Relaxed structures: Pm-3m PdCu3(110) on Fm-3m Cu(110)

1 cell of PdCu3(110) on 2 of Cu(110), with [001] along [001]; the film is strained by −2.6% and −2.6% in the plane and +2.8% along its normal. The learned potential PET-MAD placed the film on the substrate, for up to three pairs of terminations. DFT then relaxed up to 6 Å on each side of the interface, with the rest of the substrate held and the rest of the film rigid, and the same atoms of each slab alone.

The interface (35 Cu and 5 Pd atoms), relaxed in r2SCAN+rVV10:
40
Lattice="0 3.5694 0 -5.0479 0 0 0 0 38.4" pbc="T T F"
Cu -3.782 1.783 7.111
Cu -1.258 1.783 7.111
Cu -5.044 3.568 8.246
Cu -2.52 3.568 8.246
Cu -3.781 1.785 9.544
Cu -1.257 1.785 9.544
Cu -5.046 0 10.779
Cu -2.523 0 10.779
Cu -3.786 1.785 12.017
Cu -1.262 1.785 12.017
Cu -2.525 0 13.276
Cu -0.003 0 13.275
Cu -3.791 1.784 14.523
Cu -1.266 1.784 14.528
Cu -2.529 3.569 15.779
Cu -0.009 3.569 15.779
Cu -3.797 1.784 17.025
Cu -1.273 1.784 17.05
Cu -2.511 3.569 18.285
Cu -0.042 3.569 18.284
Pd -3.803 1.784 19.611
Cu -1.279 1.784 19.601
Cu -2.542 3.568 20.929
Cu -0.017 3.568 20.93
Pd -1.281 1.783 22.247
Cu -3.805 1.783 22.256
Cu -2.543 3.568 23.574
Cu -0.021 3.568 23.575
Pd -3.806 1.783 24.894
Cu -1.282 1.783 24.894
Cu -2.544 3.568 26.225
Cu -0.02 3.568 26.225
Cu -3.804 1.783 27.527
Pd -1.279 1.783 27.524
Cu -2.547 3.568 28.836
Cu -0.015 3.568 28.838
Pd -3.804 1.783 30.201
Cu -1.28 1.783 30.18
Cu -2.495 3.567 31.383
Cu -0.065 3.567 31.384

The strained slab of Pm-3m PdCu3(110) alone (15 Cu and 5 Pd atoms), relaxed in r2SCAN+rVV10:
20
Lattice="0 3.5694 0 -5.0479 0 0 0 0 25.6" pbc="T T F"
Pd -3.812 1.781 6.913
Cu -1.288 1.781 7.045
Cu -2.562 3.566 8.23
Cu -0.014 3.566 8.231
Cu -3.812 1.781 9.536
Pd -1.288 1.781 9.58
Cu -2.552 3.566 10.886
Cu -0.023 3.566 10.885
Pd -3.812 1.781 12.19
Cu -1.288 1.781 12.19
Cu -2.55 3.566 13.521
Cu -0.026 3.566 13.521
Cu -3.81 1.781 14.823
Pd -1.286 1.781 14.82
Cu -2.553 3.566 16.132
Cu -0.021 3.566 16.134
Pd -3.81 1.781 17.497
Cu -1.286 1.781 17.476
Cu -2.502 3.565 18.679
Cu -0.072 3.565 18.68

The interface (35 Cu and 5 Pd atoms), relaxed in r2SCAN+rVV10:
40
Lattice="0 3.5694 0 -5.0479 0 0 0 0 38.4" pbc="T T F"
Cu -3.782 1.783 7.094
Cu -1.258 1.783 7.094
Cu -5.044 3.568 8.23
Cu -2.52 3.568 8.23
Cu -3.781 1.785 9.527
Cu -1.257 1.785 9.527
Cu -5.046 0 10.762
Cu -2.523 0 10.762
Cu -3.786 1.785 12
Cu -1.262 1.785 12
Cu -2.525 0 13.255
Cu -0.001 0 13.255
Cu -3.788 1.785 14.501
Cu -1.268 1.785 14.502
Cu -0.007 0.001 15.749
Cu -2.531 0.001 15.757
Cu -3.793 1.786 17.007
Cu -1.272 1.786 17.007
Cu -0.008 0.002 18.242
Cu -2.532 0.002 18.266
Cu -3.765 1.786 19.499
Cu -1.298 1.786 19.499
Cu -2.531 0.002 20.819
Pd -0.007 0.002 20.828
Cu -3.793 1.787 22.138
Cu -1.269 1.787 22.139
Pd -2.532 0.002 23.457
Cu -0.008 0.002 23.466
Cu -3.794 1.787 24.77
Cu -1.27 1.787 24.77
Cu -2.532 0.002 26.102
Pd -0.008 0.002 26.102
Cu -3.793 1.786 27.399
Cu -1.269 1.787 27.403
Pd -2.531 0.002 28.707
Cu -0.009 0.001 28.729
Cu -3.801 1.787 30.058
Cu -1.26 1.787 30.057
Cu -2.531 0.001 31.252
Pd -0.007 0.003 31.364

The strained slab of Pm-3m PdCu3(110) alone (15 Cu and 5 Pd atoms), relaxed in r2SCAN+rVV10:
20
Lattice="0 3.5694 0 -5.0479 0 0 0 0 25.6" pbc="T T F"
Cu -3.746 1.788 6.925
Cu -1.318 1.788 6.925
Cu -2.531 0.003 8.127
Pd -0.008 0.003 8.106
Cu -3.798 1.788 9.47
Cu -1.265 1.788 9.47
Pd -2.531 0.003 10.782
Cu -0.008 0.004 10.779
Cu -3.796 1.788 12.082
Cu -1.272 1.788 12.082
Cu -2.534 0.003 13.413
Pd -0.01 0.003 13.413
Cu -3.795 1.788 14.711
Cu -1.27 1.788 14.714
Pd -2.533 0.004 16.018
Cu -0.01 0.002 16.04
Cu -3.803 1.788 17.37
Cu -1.262 1.788 17.369
Cu -2.533 0.003 18.564
Pd -0.009 0.004 18.675
